Relaxed structures: Pnma SrCO3(001) on R-3m Ba3Nb2O8(01-12)

3 cells of SrCO3(001) on 2 of Ba3Nb2O8(01-12), with [100] along [2-1-10]; the film is strained by +3.3% and +1.6% in the plane and −2.1% along its normal. The learned potential PET-MAD placed the film on the substrate, for up to three pairs of terminations. DFT then relaxed up to 6 Å on each side of the interface, with the rest of the substrate held and the rest of the film rigid, and the same atoms of each slab alone.

The interface (24 Ba, 30 C, 16 Nb, 154 O and 30 Sr atoms), relaxed in r2SCAN+rVV10:
254
Lattice="6.0061 0 0 0 15.8323 0 0 0 53.76" pbc="T T F"
O 5.458 5.894 7.311
O 5.458 13.81 7.311
Ba 3.135 4.947 7.887
Ba 3.135 12.863 7.887
O 5.462 0.849 8.278
O 5.462 8.766 8.278
Nb 5.957 7.051 8.645
Nb 5.957 14.967 8.645
O 1.791 6.821 9.113
O 1.791 14.737 9.113
O 1.66 3.398 9.476
O 1.66 11.314 9.476
O 4.47 3.591 9.608
O 4.47 11.507 9.608
Ba 3.26 1.135 9.755
Ba 3.26 9.051 9.755
O 4.791 6.67 10.056
O 4.791 14.587 10.056
Nb 0.084 3.256 10.46
Nb 0.084 11.173 10.46
O 5.942 1.651 11.358
O 5.942 9.567 11.358
Ba 3.021 5.156 11.503
Ba 3.021 13.072 11.503
O 0.237 4.549 11.776
O 0.237 12.465 11.776
O 2.933 7.822 12.112
O 2.933 15.739 12.112
Ba 6.002 7.215 12.468
Ba 6.002 15.131 12.468
O 3.044 2.883 12.668
O 3.044 10.799 12.668
Nb 3.003 1.216 13.433
Nb 3.003 9.132 13.433
O 1.495 5.683 14.145
O 4.511 5.683 14.145
O 1.495 13.599 14.145
O 4.511 13.599 14.145
Ba 0 3.359 14.317
Ba 0 11.275 14.317
O 1.495 1.036 14.49
O 4.511 1.036 14.49
O 1.495 8.952 14.49
O 4.511 8.952 14.49
Nb 3.003 5.503 15.202
Nb 3.003 13.419 15.202
O 3.003 3.849 16.008
O 3.003 11.765 16.008
Ba 0 7.45 16.181
Ba 0 15.366 16.181
O 3.003 6.827 16.493
O 3.003 14.743 16.493
O 0 2.17 16.817
O 0 10.086 16.817
Ba 3.003 1.547 17.129
Ba 3.003 9.463 17.129
O 0 5.148 17.303
O 0 13.064 17.303
Nb 0 3.494 18.109
Nb 0 11.41 18.109
O 1.508 0.045 18.821
O 4.498 0.045 18.821
O 1.508 7.961 18.821
O 4.498 7.961 18.821
Ba 3.003 5.638 18.993
Ba 3.003 13.554 18.993
O 1.508 3.314 19.165
O 4.498 3.314 19.165
O 1.508 11.23 19.165
O 4.498 11.23 19.165
Nb 0 7.781 19.878
Nb 0 15.697 19.878
O 5.907 6.122 20.64
O 0.015 14.026 20.628
Ba 2.993 9.666 20.773
Ba 2.965 1.801 20.855
O 0.104 1.183 21.184
O 0.12 9.103 21.164
O 2.832 12.36 21.555
Ba 5.999 3.857 21.846
O 2.671 4.513 21.776
Ba 0.032 11.76 21.851
O 3.261 15.283 21.965
O 2.79 7.388 22.093
Nb 2.994 13.678 22.84
O 4.295 10.075 23.039
Nb 2.999 5.824 23.051
O 4.199 2.35 23.151
Ba 5.708 0.05 23.55
O 4.759 5.555 23.612
Ba 0.024 7.865 23.554
O 4.568 13.375 23.777
O 1.409 13.681 23.811
O 1.276 2.295 23.916
O 1.395 10.144 24.045
O 1.655 5.79 24.374
Nb 3.189 9.744 24.46
Nb 3.034 2.286 24.582
O 3.614 7.998 24.921
O 3.67 0.655 25.238
O 3.444 3.819 25.512
Ba 0.112 12.224 25.569
Ba 0.048 3.971 25.674
O 3.766 10.984 25.691
Sr 3.084 6.144 26.679
O 1.699 2.14 26.897
O 2.039 8.482 27.264
O 2.03 13.418 27.32
Sr 3.191 0.182 27.491
O 5.048 7.086 27.939
Sr 3.183 10.794 27.909
C 1.768 2.775 28.025
O 4.917 1.886 28.054
O 1.576 4.04 28.087
O 5.128 12.332 28.143
O 5.113 14.573 28.127
O 4.711 4.125 28.16
O 5.077 9.325 28.187
C 1.957 8.222 28.507
C 1.95 13.485 28.588
C 4.885 2.987 28.721
C 5.07 8.136 28.679
C 5.096 13.466 28.777
O 1.991 7.013 28.95
O 2.011 2.074 29.099
O 1.974 14.617 29.214
O 1.919 12.401 29.306
O 1.929 9.207 29.367
Sr 0.025 5.534 29.838
Sr 0.089 0.401 29.946
O 5.095 2.935 30.008
O 5.109 8.003 29.97
Sr 0.084 10.795 30.055
O 5.08 13.456 30.057
O 3.92 0.227 31.313
O 3.901 5.493 31.316
O 3.913 10.771 31.311
Sr 2.982 2.897 31.351
Sr 2.993 8.088 31.355
Sr 2.944 13.477 31.404
O 1.169 1.332 32.183
O 0.821 4.41 32.155
O 1.169 6.61 32.183
O 0.821 9.687 32.155
O 1.169 11.887 32.183
O 0.821 14.964 32.155
C 3.997 0.227 32.593
C 3.997 5.504 32.593
C 3.997 10.782 32.593
C 0.992 0.227 32.828
C 0.992 5.505 32.828
C 0.992 10.782 32.828
O 4.17 1.332 33.239
O 4.17 6.609 33.239
O 4.17 11.886 33.239
O 3.83 4.408 33.265
O 3.83 9.685 33.265
O 3.83 14.963 33.265
O 0.927 0.22 34.113
Sr 5.969 2.873 34.065
O 0.927 5.497 34.113
Sr 5.969 8.151 34.065
O 0.927 10.775 34.113
Sr 5.969 13.428 34.065
O 2.112 2.888 35.422
O 2.112 8.166 35.422
O 2.112 13.443 35.422
Sr 3.079 0.227 35.47
Sr 3.079 5.504 35.47
Sr 3.079 10.782 35.47
O 4.869 1.773 36.298
O 5.228 3.972 36.27
O 4.869 7.05 36.298
O 5.228 9.25 36.27
O 4.869 12.328 36.298
O 5.228 14.527 36.27
C 2.046 2.878 36.707
C 2.046 8.156 36.707
C 2.046 13.433 36.707
C 5.051 2.878 36.944
C 5.051 8.155 36.944
C 5.051 13.433 36.944
O 1.871 1.773 37.35
O 2.22 3.972 37.382
O 1.871 7.051 37.35
O 2.22 9.25 37.382
O 1.871 12.328 37.35
O 2.22 14.527 37.382
Sr 0.076 0.231 38.181
O 5.117 2.887 38.229
Sr 0.076 5.508 38.181
O 5.117 8.164 38.229
Sr 0.076 10.786 38.181
O 5.117 13.442 38.229
O 3.929 0.216 39.539
O 3.929 5.494 39.539
O 3.929 10.771 39.539
Sr 2.966 2.877 39.586
Sr 2.966 8.155 39.586
Sr 2.966 13.432 39.586
O 1.169 1.332 40.414
O 0.821 4.41 40.385
O 1.169 6.61 40.414
O 0.821 9.687 40.385
O 1.169 11.887 40.414
O 0.821 14.964 40.385
C 3.997 0.227 40.823
C 3.997 5.504 40.823
C 3.997 10.782 40.823
C 0.992 0.227 41.059
C 0.992 5.505 41.059
C 0.992 10.782 41.059
O 4.17 1.332 41.469
O 3.83 4.408 41.496
O 4.17 6.609 41.469
O 3.83 9.685 41.496
O 4.17 11.886 41.469
O 3.83 14.963 41.496
O 0.909 0.218 42.337
Sr 5.963 2.892 42.294
O 0.909 5.496 42.337
Sr 5.963 8.169 42.294
O 0.909 10.773 42.337
Sr 5.963 13.447 42.294
O 2.129 2.863 43.628
O 2.129 8.14 43.628
O 2.129 13.418 43.628
Sr 3.079 0.263 43.671
Sr 3.079 5.54 43.671
Sr 3.079 10.818 43.671
O 5.003 1.779 44.548
O 5.003 4.004 44.53
O 5.003 7.056 44.548
O 5.003 9.281 44.53
O 5.003 12.334 44.548
O 5.003 14.559 44.53
C 2.031 2.883 44.916
C 2.031 8.161 44.916
C 2.031 13.438 44.916
C 5.071 2.896 45.214
C 5.071 8.174 45.214
C 5.071 13.451 45.214
O 1.996 4.02 45.521
O 1.996 9.297 45.521
O 1.996 14.575 45.521
O 1.996 1.767 45.556
O 1.996 7.044 45.556
O 1.996 12.321 45.556
Sr 0.175 0.248 46.114
Sr 0.175 5.526 46.114
Sr 0.175 10.803 46.114
O 5.287 2.906 46.459
O 5.287 8.184 46.459
O 5.287 13.461 46.459

The strained slab of Pnma SrCO3(001) alone (30 C, 90 O and 30 Sr atoms), relaxed in r2SCAN+rVV10:
150
Lattice="6.0061 0 0 0 15.8323 0 0 0 33.6" pbc="T T F"
O 2.282 2.922 7.169
O 2.282 8.2 7.168
O 2.282 13.477 7.169
Sr 3.176 0.264 7.488
Sr 3.176 5.542 7.488
Sr 3.176 10.819 7.488
O 4.998 1.78 8.075
O 4.996 4.036 8.11
O 4.998 7.057 8.075
O 4.996 9.314 8.11
O 4.998 12.335 8.075
O 4.996 14.591 8.11
C 2.075 2.913 8.417
C 2.075 8.19 8.416
C 2.075 13.468 8.417
C 5.04 2.898 8.713
C 5.04 8.176 8.713
C 5.04 13.454 8.713
O 2.011 1.793 9.083
O 2.008 4.024 9.099
O 2.01 7.07 9.083
O 2.008 9.301 9.098
O 2.01 12.348 9.082
O 2.008 14.579 9.099
Sr 0.083 0.279 9.951
O 5.15 2.878 10.003
Sr 0.083 5.556 9.951
O 5.149 8.156 10.003
Sr 0.083 10.834 9.951
O 5.15 13.433 10.003
O 3.918 0.231 11.288
Sr 2.967 2.902 11.32
O 3.918 5.509 11.288
Sr 2.967 8.18 11.319
O 3.918 10.786 11.288
Sr 2.967 13.457 11.319
O 0.827 4.422 12.129
O 0.827 9.699 12.129
O 0.827 14.977 12.129
O 1.175 1.344 12.158
O 1.175 6.622 12.158
O 1.175 11.899 12.158
C 4.003 0.239 12.567
C 4.003 5.516 12.567
C 4.003 10.794 12.567
C 0.998 0.24 12.803
C 0.998 5.517 12.803
C 0.998 10.794 12.803
O 4.176 1.344 13.213
O 3.836 4.42 13.239
O 4.176 6.621 13.213
O 3.836 9.697 13.239
O 4.176 11.899 13.213
O 3.836 14.975 13.239
Sr 5.975 2.886 14.039
Sr 5.975 8.163 14.039
Sr 5.975 13.441 14.039
O 0.933 0.232 14.087
O 0.933 5.509 14.087
O 0.933 10.787 14.087
Sr 3.085 0.239 15.445
O 2.118 2.901 15.397
Sr 3.085 5.516 15.445
O 2.118 8.178 15.397
Sr 3.085 10.794 15.445
O 2.118 13.456 15.397
O 5.234 3.985 16.244
O 5.234 9.262 16.244
O 5.234 14.539 16.244
O 4.875 1.785 16.273
O 4.875 7.062 16.273
O 4.875 12.34 16.273
C 2.052 2.891 16.681
C 2.052 8.168 16.681
C 2.052 13.446 16.681
C 5.056 2.89 16.919
C 5.056 8.167 16.919
C 5.056 13.445 16.919
O 1.877 1.785 17.325
O 1.877 7.063 17.325
O 1.877 12.34 17.325
O 2.226 3.984 17.356
O 2.226 9.262 17.356
O 2.226 14.539 17.356
Sr 0.082 0.243 18.155
O 5.123 2.899 18.203
Sr 0.082 5.521 18.155
O 5.123 8.177 18.203
Sr 0.082 10.798 18.155
O 5.123 13.454 18.203
O 3.936 0.228 19.514
O 3.936 5.506 19.514
O 3.936 10.783 19.514
Sr 2.972 2.89 19.56
Sr 2.972 8.167 19.56
Sr 2.972 13.445 19.56
O 1.175 1.344 20.388
O 0.827 4.422 20.36
O 1.175 6.622 20.388
O 0.827 9.699 20.36
O 1.175 11.899 20.388
O 0.827 14.977 20.36
C 4.003 0.239 20.798
C 4.003 5.516 20.798
C 4.003 10.794 20.798
C 0.998 0.24 21.034
C 0.998 5.517 21.034
C 0.998 10.794 21.034
O 4.176 1.344 21.444
O 4.176 6.621 21.444
O 4.176 11.899 21.444
O 3.836 4.42 21.47
O 3.836 9.697 21.47
O 3.836 14.975 21.47
O 0.915 0.23 22.312
Sr 5.969 2.904 22.268
O 0.915 5.508 22.312
Sr 5.969 8.181 22.268
O 0.915 10.785 22.312
Sr 5.969 13.459 22.268
Sr 3.085 0.275 23.646
O 2.135 2.875 23.602
Sr 3.085 5.552 23.646
O 2.135 8.153 23.602
Sr 3.085 10.83 23.646
O 2.135 13.43 23.602
O 5.008 1.791 24.522
O 5.009 4.016 24.505
O 5.008 7.069 24.522
O 5.009 9.294 24.505
O 5.008 12.346 24.522
O 5.009 14.571 24.505
C 2.037 2.895 24.891
C 2.037 8.173 24.891
C 2.037 13.45 24.891
C 5.077 2.908 25.188
C 5.077 8.186 25.188
C 5.077 13.463 25.188
O 2.002 1.779 25.53
O 2.002 4.032 25.496
O 2.002 7.056 25.53
O 2.002 9.309 25.496
O 2.002 12.334 25.53
O 2.002 14.587 25.496
Sr 0.181 0.261 26.089
Sr 0.181 5.538 26.089
Sr 0.181 10.816 26.089
O 5.293 2.918 26.433
O 5.293 8.196 26.433
O 5.293 13.473 26.433
